Relaxed structures from a DFT study of O at the asymmetric 86° grain boundary (8 -9 1 5)/(4 -3 -1 -15) in hcp Ru

They can include metastable forms and reference structures, such as a clean host or a free molecule. Learned potentials proposed many of the starting structures, and made any amorphous part.

A form of the boundary (O16Ru228), relaxed in r2SCAN:
244
Lattice="9.7382 0 0.0044 0.3638 10.6345 0.0056 -5.0496 3.6604 31.3536" pbc="T T T"
Ru 4.485 9.542 0.022
Ru 7.107 9.271 0.232
Ru 5.607 7.1 0.29
Ru 6.735 4.657 0.543
Ru 8.229 6.83 0.497
Ru 9.363 4.39 0.749
Ru 7.859 2.22 0.792
Ru 0.745 1.954 1.009
Ru 9.347 10.405 1.058
Ru 0.738 7.959 1.323
Ru 2.235 10.139 1.272
Ru 1.872 5.522 1.59
Ru 3.355 7.7 1.56
Ru 2.994 3.08 1.843
Ru 4.486 5.255 1.823
Ru 4.126 0.623 2.102
Ru 5.612 2.806 2.051
Ru 6.746 0.366 2.31
Ru 5.617 8.82 2.353
Ru 6.747 6.369 2.636
Ru 8.239 8.549 2.596
Ru 7.862 3.938 2.879
Ru 9.367 6.113 2.853
Ru 9.021 1.48 3.132
Ru 0.758 3.692 3.113
Ru 1.903 1.206 3.344
Ru 0.747 9.642 3.412
Ru 3.371 9.394 3.651
Ru 1.876 7.237 3.761
Ru 4.502 6.99 3.891
Ru 3.012 4.832 3.979
Ru 4.137 2.347 4.198
Ru 5.614 4.551 4.175
Ru 6.771 2.085 4.394
Ru 5.614 10.56 4.462
Ru 6.729 8.106 4.725
Ru 8.248 10.267 4.663
Ru -0.411 7.812 4.935
Ru 7.873 5.649 4.988
Ru -0.75 3.202 5.238
Ru 0.733 5.369 5.181
Ru 0.359 0.771 5.385
Ru 1.873 2.951 5.379
Ru 3.374 11.092 5.713
Ru 1.819 8.959 5.765
Ru 4.436 8.793 5.992
Ru 2.936 6.536 6.095
Ru 4.143 4.001 6.296
Ru 5.579 6.223 6.271
Ru 6.746 3.79 6.413
Ru 5.281 1.661 6.512
Ru 7.824 1.295 6.703
Ru 6.788 9.75 6.694
Ru 7.771 7.424 7.033
Ru -0.369 9.602 7.06
Ru 0.392 2.332 7.397
O 4.311 7.432 7.423
Ru 1.906 4.499 7.457
Ru -0.814 4.615 7.497
Ru 2.93 2.111 7.65
O 1.407 8.776 7.766
O 2.046 6.356 7.93
O 6.473 6.211 8.093
O -0.599 6.471 8.076
Ru 5.011 10.639 8.272
O 0.734 11.137 8.259
Ru 2.579 10.292 8.453
O 7.525 1.327 8.81
Ru 6.66 4.396 8.887
O -0.887 9.269 9.012
Ru 4.098 3.836 9.058
Ru 6.891 8.997 9.12
Ru 4.347 8.329 9.302
Ru -1.097 2.82 9.499
Ru 1.445 3.241 9.53
Ru 1.817 7.62 9.513
Ru 5.839 2.013 9.688
Ru -0.778 7.212 9.912
Ru 3.318 1.456 10.092
Ru 6.251 6.664 10.098
Ru 1.011 11.459 10.299
Ru 3.653 6.011 10.413
Ru 8.19 10.782 10.487
Ru 1.023 5.469 10.682
Ru 5.47 10.221 10.821
Ru -1.534 4.882 10.917
Ru 2.87 9.626 11.039
Ru 5.552 4.193 11.188
Ru 0.308 9.058 11.348
Ru 2.966 3.653 11.5
Ru 7.405 8.452 11.625
Ru 0.229 3.016 11.717
Ru 4.766 7.863 11.842
Ru 7.391 2.421 11.926
Ru 2.162 7.273 12.138
Ru 4.805 1.834 12.166
Ru -0.47 6.675 12.424
Ru 2.532 11.87 12.435
Ru 6.644 6.08 12.682
Ru -0.097 11.271 12.652
Ru 4.051 5.49 12.909
Ru 7.029 10.682 12.924
Ru 1.404 4.88 13.179
Ru 4.389 10.086 13.191
Ru -1.229 4.289 13.444
Ru 1.784 9.49 13.435
Ru 5.906 3.684 13.718
Ru -0.828 8.917 13.742
Ru 3.291 3.077 13.98
Ru 6.273 8.309 13.995
Ru 0.669 2.486 14.232
Ru 3.658 7.724 14.266
Ru -1.959 1.898 14.477
Ru 1.037 7.119 14.524
Ru -1.585 6.526 14.784
Ru 5.536 11.942 14.753
Ru 2.901 11.337 14.986
Ru 5.532 5.931 15.051
Ru 2.911 5.335 15.31
Ru 0.288 10.762 15.253
Ru 7.4 10.154 15.485
Ru 0.281 4.735 15.565
Ru 4.785 9.576 15.785
Ru -2.333 4.157 15.864
Ru 2.155 8.976 16.039
Ru 4.779 3.549 16.096
Ru -0.465 8.38 16.299
Ru 2.166 2.974 16.363
Ru -0.47 2.369 16.596
Ru 6.652 7.785 16.566
Ru 4.03 7.192 16.825
Ru 7.026 12.413 16.873
Ru 1.409 6.587 17.084
Ru 4.398 11.825 17.118
Ru -1.206 6.002 17.355
Ru 1.775 11.234 17.37
Ru 5.895 5.394 17.608
Ru -0.84 10.627 17.632
Ru 3.282 4.821 17.915
Ru 6.295 10.022 17.906
Ru 0.677 4.225 18.159
Ru 3.663 9.431 18.17
Ru -1.963 3.629 18.425
Ru 1.016 8.821 18.441
Ru 5.164 3.04 18.698
Ru -1.577 8.231 18.667
Ru 2.534 2.441 18.914
Ru 5.536 7.636 18.926
Ru 2.904 7.038 19.211
Ru 0.261 12.477 19.184
Ru -2.324 11.89 19.423
Ru 0.3 6.448 19.508
Ru 4.837 11.295 19.632
Ru -2.338 5.859 19.724
Ru 2.1 10.658 19.849
Ru 4.759 5.253 20.002
Ru -0.486 10.118 20.161
Ru 2.196 4.685 20.311
Ru 6.6 9.429 20.432
Ru -0.404 4.09 20.529
Ru 4.044 8.842 20.667
Ru -3.123 3.529 20.863
Ru 1.413 8.3 20.936
Ru 4.055 2.852 21.051
Ru -1.184 7.647 21.252
Ru 1.749 12.855 21.258
Ru 5.844 7.099 21.437
Ru -0.772 12.298 21.662
Ru 3.25 6.691 21.837
Ru 3.621 11.07 21.82
Ru 6.164 11.491 21.851
Ru 0.719 5.982 22.048
Ru -1.825 5.314 22.229
O 5.953 5.042 22.337
Ru 0.969 10.475 22.292
Ru -1.594 9.915 22.463
O -2.458 12.984 22.54
Ru 2.488 4.019 22.897
O 4.333 3.174 23.091
Ru 0.055 3.672 23.077
O 5.666 7.84 23.274
O -1.407 8.1 23.256
O 3.021 7.955 23.42
O 3.66 5.535 23.583
Ru 2.136 12.2 23.7
O 0.755 6.879 23.927
Ru 5.88 9.696 23.853
Ru 3.16 9.812 23.893
Ru 4.675 11.978 23.952
Ru 5.436 4.709 24.29
Ru -2.704 6.887 24.316
Ru -2.757 13.015 24.647
Ru -1.722 4.561 24.656
Ru -0.215 12.65 24.838
Ru -1.679 10.521 24.936
Ru -0.512 8.088 25.078
Ru 0.923 10.31 25.054
Ru 2.13 7.775 25.255
Ru 0.631 5.518 25.358
Ru 1.693 3.219 25.637
Ru 3.247 5.352 25.585
Ru 3.193 11.36 25.97
Ru 4.707 13.539 25.964
Ru -3.921 11.109 26.107
Ru 4.334 8.942 26.169
Ru 5.477 6.499 26.415
Ru -2.807 8.662 26.362
Ru -1.662 6.205 26.624
Ru -3.182 4.044 26.687
Ru -0.547 3.751 26.888
Ru -1.705 12.226 26.956
Ru -0.547 9.76 27.175
Ru 0.929 11.963 27.151
Ru 2.054 9.478 27.37
Ru 0.564 7.321 27.458
Ru 3.191 7.074 27.589
Ru 1.695 4.917 27.699
Ru 4.32 4.669 27.938
Ru 3.163 13.105 28.005
Ru 4.308 10.619 28.236
Ru -3.954 12.831 28.217
Ru -4.3 8.198 28.497
Ru -2.795 10.373 28.471
Ru -1.681 7.942 28.714
Ru -3.173 5.762 28.753
Ru -0.55 5.491 28.997
Ru -1.679 13.945 29.04
Ru 0.94 13.688 29.247
Ru -0.546 11.505 29.298
Ru 0.58 9.056 29.527
Ru 2.073 11.231 29.506
Ru 1.712 6.611 29.789
Ru 3.194 8.789 29.759
Ru 4.329 6.352 30.027
Ru 2.832 4.172 30.078
Ru -4.28 3.906 30.292
Ru 4.322 12.357 30.341
Ru -4.297 9.921 30.6
Ru -2.793 12.091 30.557
Ru -1.668 9.654 30.806
Ru -3.163 7.481 30.852
Ru -2.041 5.04 31.118
Ru -0.541 7.211 31.059
Ru 0.581 4.769 31.328
